Relaxed surfaces of Lu2CrO6 (C2/c)

Miller indices refer to the conventional cell with roughly a = 15.9 Å, b = 10.7 Å, c = 5.2 Å, beta = 109.0°. A slab's termination, or an adsorbate's site, needn't be the most stable one. Unless it was free, the lattice is the bulk crystal's, which may come from another functional.

A (001) slab (8 Cr, 16 Lu and 48 O atoms), relaxed in r2SCAN with the first 48 atoms held:
72
Lattice="9.8373 0 0 -3.7833 9.0807 0 0 0 28.2332" pbc="T T F"
Lu 0.713 1.071 9.833
O 2.297 5.712 9.829
O -0.36 6.466 10.009
O 0.659 9.059 9.958
Cr 3.914 5.614 10.13
O 4.423 4.043 10.238
O 6.499 1.792 10.628
Cr 7.008 0.221 10.735
O 6.48 5.857 10.908
O -2.339 8.45 10.857
O 8.626 0.123 11.037
Lu 0.372 4.764 11.033
O 2.834 1.85 11.236
Lu 6.729 3.941 11.65
O 4.065 6.418 11.589
Lu -0.314 8.131 11.65
O 0.204 2.434 11.71
O 2.514 8.621 12.063
O 2.476 4.223 12.262
Lu 6.151 7.47 12.266
O -1.243 4.447 12.391
O 0.758 6.385 12.443
Cr 3.189 2.767 12.564
O 4.834 2.902 12.672
O 7.711 1.851 13.061
Cr -0.481 1.986 13.169
O 3.951 0.306 13.342
O -1.834 7.449 13.29
O 0.232 0.53 13.47
Lu 2.611 6.364 13.466
O 6.248 5.213 13.669
O 2.504 2.319 14.023
Lu 5.816 0.813 14.083
Lu -0.761 5.703 14.083
O 4.697 7.416 14.143
O -0.126 2.903 14.496
O 3.919 4.63 14.696
Lu -1.448 9.07 14.699
O 2.282 7.977 14.824
O 1.263 5.384 14.876
Cr 5.537 4.532 14.997
O 6.046 2.962 15.105
O 8.122 0.71 15.494
Cr 4.847 8.22 15.602
O -0.716 7.368 15.723
O -1.735 4.775 15.775
Lu 1.995 3.682 15.9
O -3.372 8.122 15.903
O 0.785 3.18 6.525
O 1.005 5.633 7.459
Cr 1.341 3.997 7.74
O 2.944 3.727 7.907
O 2.33 1.174 8.597
O 6.129 8.612 8.617
Lu 1.217 7.296 8.852
O 4.747 6.304 8.956
O 0.518 3.481 9.189
Lu 3.945 1.952 9.339
Lu -2.674 7.055 9.268
O 3.062 8.46 9.337
Lu 8.598 2.801 16.393
O 5.7 5.373 16.395
O 2.188 1.272 16.545
Lu 1.598 6.779 16.464
O 4.015 7.53 16.777
Lu -2.293 6.538 16.881
O 0.377 3.578 17.136
O 2.632 5.222 17.116
O -0.237 1.023 17.826
Cr 1.366 0.755 17.993
O -2.079 8.2 18.275
O 1.921 1.574 19.208

A (001) slab with H added as an adsorbate (8 Cr, 1 H, 16 Lu and 48 O atoms, net moment 1 μB), relaxed in r2SCAN with the first 18 atoms held:
73
Lattice="9.8373 0 0 -3.7833 9.0807 0 0 0 28.2332" pbc="T T F"
O 0.785 3.18 6.525
O 1.005 5.633 7.459
Cr 1.341 3.997 7.74
O 2.944 3.727 7.907
O 2.33 1.174 8.597
O 6.129 8.612 8.617
Lu 1.217 7.296 8.852
O 4.747 6.304 8.956
O 0.518 3.481 9.189
Lu 3.945 1.952 9.339
Lu -2.674 7.055 9.268
O 3.062 8.46 9.337
Lu 0.713 1.071 9.833
O 2.297 5.712 9.829
O -0.36 6.466 10.009
O 0.659 9.059 9.958
Cr 3.914 5.614 10.13
O 4.423 4.043 10.238
O 6.505 1.94 10.353
Cr 6.957 0.339 10.656
O 6.497 5.83 10.897
O -2.376 8.397 10.93
O 8.551 0.285 11.012
Lu 0.408 4.733 11.045
O 2.802 1.819 11.3
O 4.042 6.432 11.61
O 0.225 2.486 11.709
Lu -0.338 8.186 11.678
Lu 6.565 3.892 11.752
O 2.435 8.778 12.035
O 2.451 4.242 12.312
O -1.312 4.476 12.28
Lu 6.081 7.437 12.327
O 0.695 6.432 12.442
Cr 3.119 2.752 12.648
O 4.8 2.793 12.785
O 7.568 2.047 12.962
Cr -0.56 2.042 13.117
O 0.153 0.546 13.443
Lu 2.558 6.377 13.388
O -1.935 7.375 13.439
O 3.852 0.285 13.488
O 6.086 5.045 13.714
Lu 5.842 0.884 13.898
Lu -0.844 5.608 14.019
O 4.539 7.351 14.049
O 2.363 2.313 14.056
O -0.237 2.994 14.542
Lu 2.136 0.046 14.698
O 2.211 8.039 14.804
O 3.795 4.412 14.85
O 1.17 5.469 14.871
Cr 5.412 4.437 15.118
O 7.817 0.761 15.307
O 5.961 2.858 15.45
Cr 4.526 8.254 15.485
O -1.89 4.892 15.796
O 6.198 8.189 15.778
Lu 1.808 3.765 16.012
O -0.732 7.521 16.05
Lu 8.257 2.825 16.205
O 5.528 5.406 16.422
Lu 1.413 6.921 16.42
O 1.782 1.39 16.581
O 3.811 7.592 16.749
Lu -2.477 6.679 16.841
O -0.015 3.746 17.329
O 2.281 5.272 17.265
O 9.113 1.169 17.649
Cr 0.869 0.871 17.949
H 0.291 3.526 18.214
O -2.618 8.346 18.298
O 1.313 1.762 19.174

A (001) slab with H added as an adsorbate (8 Cr, 1 H, 16 Lu and 48 O atoms, net moment 1 μB), relaxed in r2SCAN with the first 18 atoms held:
73
Lattice="9.8373 0 0 -3.7833 9.0807 0 0 0 28.2332" pbc="T T F"
O 0.785 3.18 6.525
O 1.005 5.633 7.459
Cr 1.341 3.997 7.74
O 2.944 3.727 7.907
O 2.33 1.174 8.597
O 6.129 8.612 8.617
Lu 1.217 7.296 8.852
O 4.747 6.304 8.956
O 0.518 3.481 9.189
Lu 3.945 1.952 9.339
Lu -2.674 7.055 9.268
O 3.062 8.46 9.337
Lu 0.713 1.071 9.833
O 2.297 5.712 9.829
O -0.36 6.466 10.009
O 0.659 9.059 9.958
Cr 3.914 5.614 10.13
O 4.423 4.043 10.238
O 6.493 1.925 10.369
Cr 6.946 0.327 10.668
O 6.496 5.835 10.894
O -2.375 8.397 10.934
O 8.541 0.271 11.025
Lu 0.4 4.729 11.04
O 2.782 1.835 11.289
O 4.045 6.428 11.616
O 0.213 2.476 11.683
Lu -0.34 8.169 11.677
Lu 6.56 3.907 11.765
O 2.428 8.757 12.052
O 2.452 4.252 12.304
O -1.315 4.474 12.277
Lu 6.082 7.442 12.332
O 0.688 6.414 12.45
Cr 3.106 2.764 12.631
O 4.777 2.814 12.768
O 7.542 2.04 12.967
Cr -0.578 2.04 13.094
O 0.159 0.546 13.443
Lu 2.554 6.416 13.385
O -1.925 7.356 13.437
O 3.835 0.32 13.451
O 6.088 5.077 13.703
Lu 5.822 0.911 13.908
O 2.36 2.327 14.047
Lu -0.836 5.576 14.038
O 4.51 7.43 14.059
O -0.234 3.023 14.481
Lu 2.139 0.044 14.682
O 3.814 4.491 14.816
O 2.109 8.07 14.82
O 1.22 5.469 14.889
Cr 5.425 4.474 15.124
O 7.839 0.789 15.355
O 5.88 2.884 15.408
Cr 4.564 8.296 15.506
O -1.982 4.888 15.773
O 6.223 8.208 15.795
Lu 1.815 3.649 15.982
O -0.726 7.474 16.026
Lu 8.425 2.894 16.299
Lu 1.36 6.926 16.37
O 5.49 5.416 16.484
O 1.88 1.353 16.558
O 3.805 7.612 16.741
Lu -2.486 6.666 16.857
O 0.169 3.783 17.118
O 2.524 5.275 17.285
H 3.464 5.486 17.339
O 9.224 1.188 17.724
Cr 0.981 0.872 17.972
O -2.544 8.328 18.294
O 1.503 1.695 19.199

A (001) slab with H added as an adsorbate (8 Cr, 1 H, 16 Lu and 48 O atoms, net moment 1 μB), relaxed in r2SCAN with the first 18 atoms held:
73
Lattice="9.8373 0 0 -3.7833 9.0807 0 0 0 28.2332" pbc="T T F"
O 0.785 3.18 6.525
O 1.005 5.633 7.459
Cr 1.341 3.997 7.74
O 2.944 3.727 7.907
O 2.33 1.174 8.597
O 6.129 8.612 8.617
Lu 1.217 7.296 8.852
O 4.747 6.304 8.956
O 0.518 3.481 9.189
Lu 3.945 1.952 9.339
Lu -2.674 7.055 9.268
O 3.062 8.46 9.337
Lu 0.713 1.071 9.833
O 2.297 5.712 9.829
O -0.36 6.466 10.009
O 0.659 9.059 9.958
Cr 3.914 5.614 10.13
O 4.423 4.043 10.238
O 6.506 1.914 10.393
Cr 6.954 0.316 10.673
O 6.511 5.831 10.917
O -2.367 8.407 10.926
O 8.549 0.258 11.026
Lu 0.394 4.727 11.045
O 2.795 1.85 11.291
O 4.056 6.449 11.599
O 0.224 2.476 11.693
Lu -0.343 8.178 11.679
Lu 6.578 3.907 11.803
O 2.439 8.732 12.056
O 2.494 4.279 12.327
O -1.3 4.464 12.313
Lu 6.08 7.477 12.32
O 0.669 6.423 12.434
Cr 3.114 2.774 12.634
O 4.78 2.796 12.801
O 7.565 2.037 12.988
Cr -0.549 2.04 13.119
Lu 2.537 6.479 13.341
O 0.177 0.523 13.441
O -1.934 7.349 13.431
O 3.855 0.282 13.481
O 6.074 4.955 13.795
Lu 5.846 0.894 13.922
O 2.345 2.299 13.999
Lu -0.811 5.605 14.05
O 4.564 7.301 14.072
O -0.211 2.981 14.556
Lu 2.14 0.018 14.689
O 2.205 8.063 14.799
O 1.247 5.474 14.858
O 3.848 4.224 15.027
Cr 5.461 4.347 15.221
O 7.891 0.714 15.305
O 6.044 2.767 15.52
Cr 4.591 8.213 15.494
O -1.857 4.85 15.812
O 6.255 8.129 15.796
O -0.704 7.471 16.021
Lu 1.815 3.773 16.059
Lu 8.305 2.774 16.222
Lu 1.44 6.929 16.418
O 5.581 5.342 16.511
O 1.817 1.374 16.559
O 3.838 7.549 16.735
Lu -2.424 6.629 16.872
O 2.237 5.284 17.319
O -0.014 3.708 17.384
O 9.165 1.101 17.649
Cr 0.927 0.841 17.94
H 0.336 3.516 18.261
O -2.531 8.323 18.299
O 1.366 1.744 19.158

A (001) slab with H added as an adsorbate (8 Cr, 1 H, 16 Lu and 48 O atoms, net moment 1 μB), relaxed in r2SCAN with the first 18 atoms held:
73
Lattice="9.8373 0 0 -3.7833 9.0807 0 0 0 28.2332" pbc="T T F"
O 0.785 3.18 6.525
O 1.005 5.633 7.459
Cr 1.341 3.997 7.74
O 2.944 3.727 7.907
O 2.33 1.174 8.597
O 6.129 8.612 8.617
Lu 1.217 7.296 8.852
O 4.747 6.304 8.956
O 0.518 3.481 9.189
Lu 3.945 1.952 9.339
Lu -2.674 7.055 9.268
O 3.062 8.46 9.337
Lu 0.713 1.071 9.833
O 2.297 5.712 9.829
O -0.36 6.466 10.009
O 0.659 9.059 9.958
Cr 3.914 5.614 10.13
O 4.423 4.043 10.238
O 6.531 1.936 10.35
Cr 6.962 0.336 10.657
O 6.487 5.828 10.889
O -2.397 8.386 10.943
O 8.559 0.264 11.015
Lu 0.418 4.743 11.054
O 2.8 1.816 11.266
O 4.042 6.434 11.613
O 0.195 2.47 11.725
Lu 6.525 3.904 11.743
Lu -0.353 8.217 11.666
O 2.432 8.796 12.04
O 2.382 4.256 12.323
O -1.325 4.459 12.28
Lu 6.067 7.405 12.324
O 0.66 6.452 12.464
Cr 3.109 2.739 12.657
O 4.837 2.778 12.766
O 7.599 2.002 12.939
Cr -0.577 2.036 13.109
Lu 2.545 6.353 13.369
O 3.83 0.303 13.475
O 0.085 0.564 13.456
O -1.964 7.396 13.468
O 6.102 5.109 13.687
Lu 5.794 0.921 13.893
Lu -0.863 5.621 14.012
O 2.347 2.316 14.122
O 4.489 7.43 14.051
O -0.251 3.008 14.444
Lu 2.153 0.07 14.719
O 3.82 4.507 14.784
O 2.124 8.061 14.817
O 1.189 5.456 14.895
Cr 5.43 4.49 15.098
O 7.813 0.808 15.346
O 5.901 2.904 15.395
Cr 4.515 8.304 15.497
O -1.969 4.904 15.772
O 6.18 8.232 15.782
Lu 1.845 3.648 15.979
O -0.732 7.509 16.04
Lu 8.395 2.903 16.316
Lu 1.353 6.928 16.357
O 5.481 5.43 16.462
O 1.847 1.343 16.615
Lu -2.517 6.69 16.832
O 3.777 7.629 16.75
O 0.173 3.746 17.091
O 2.53 5.279 17.282
H 3.467 5.498 17.343
O 9.168 1.192 17.736
Cr 0.921 0.862 18.003
O -2.619 8.308 18.303
O 1.429 1.661 19.251

A (001) slab (8 Cr, 16 Lu and 48 O atoms), relaxed in r2SCAN with the first 18 atoms held:
72
Lattice="9.8373 0 0 -3.7833 9.0807 0 0 0 28.2332" pbc="T T F"
O 0.785 3.18 6.525
O 1.005 5.633 7.459
Cr 1.341 3.997 7.74
O 2.944 3.727 7.907
O 2.33 1.174 8.597
O 6.129 8.612 8.617
Lu 1.217 7.296 8.852
O 4.747 6.304 8.956
O 0.518 3.481 9.189
Lu 3.945 1.952 9.339
Lu -2.674 7.055 9.268
O 3.062 8.46 9.337
Lu 0.713 1.071 9.833
O 2.297 5.712 9.829
O -0.36 6.466 10.009
O 0.659 9.059 9.958
Cr 3.914 5.614 10.13
O 4.423 4.043 10.238
O 6.487 1.954 10.336
Cr 6.952 0.358 10.643
O 6.511 5.811 10.872
O -2.382 8.387 10.941
O 8.549 0.328 10.977
Lu 0.408 4.765 11.046
O 2.775 1.808 11.307
O 4.054 6.419 11.613
O 0.211 2.478 11.721
Lu 6.577 3.911 11.741
Lu -0.328 8.17 11.698
O 2.449 8.811 12.031
O 2.457 4.231 12.286
O -1.3 4.478 12.284
Lu 6.115 7.358 12.349
O 0.736 6.421 12.46
Cr 3.119 2.752 12.634
O 4.788 2.79 12.747
O 7.605 1.999 12.926
Cr -0.565 2.006 13.092
O 0.095 0.531 13.418
O -1.881 7.374 13.42
O 3.881 0.277 13.501
Lu 2.595 6.337 13.457
O 6.11 5.087 13.64
Lu 5.854 0.859 13.933
O 2.38 2.293 14.024
O 4.554 7.39 14.041
Lu -0.799 5.604 14.068
O -0.229 2.967 14.404
O 3.815 4.494 14.742
O 2.204 8.032 14.833
Lu -1.572 9.074 14.759
O 1.223 5.427 14.917
Cr 5.431 4.454 15.055
O 7.868 0.783 15.323
O 5.883 2.86 15.345
Cr 4.604 8.281 15.49
O 6.281 8.176 15.748
O -1.937 4.838 15.758
O -0.728 7.42 15.999
Lu 1.948 3.773 16.201
Lu 8.435 2.837 16.307
O 5.519 5.385 16.392
Lu 1.425 6.904 16.45
O 1.953 1.322 16.601
O 3.895 7.606 16.738
Lu -2.485 6.619 16.853
O 0.169 3.658 17.136
O 2.438 5.378 17.32
O 9.253 1.095 17.685
Cr 1.011 0.821 17.975
O -2.497 8.271 18.279
O 1.48 1.634 19.229
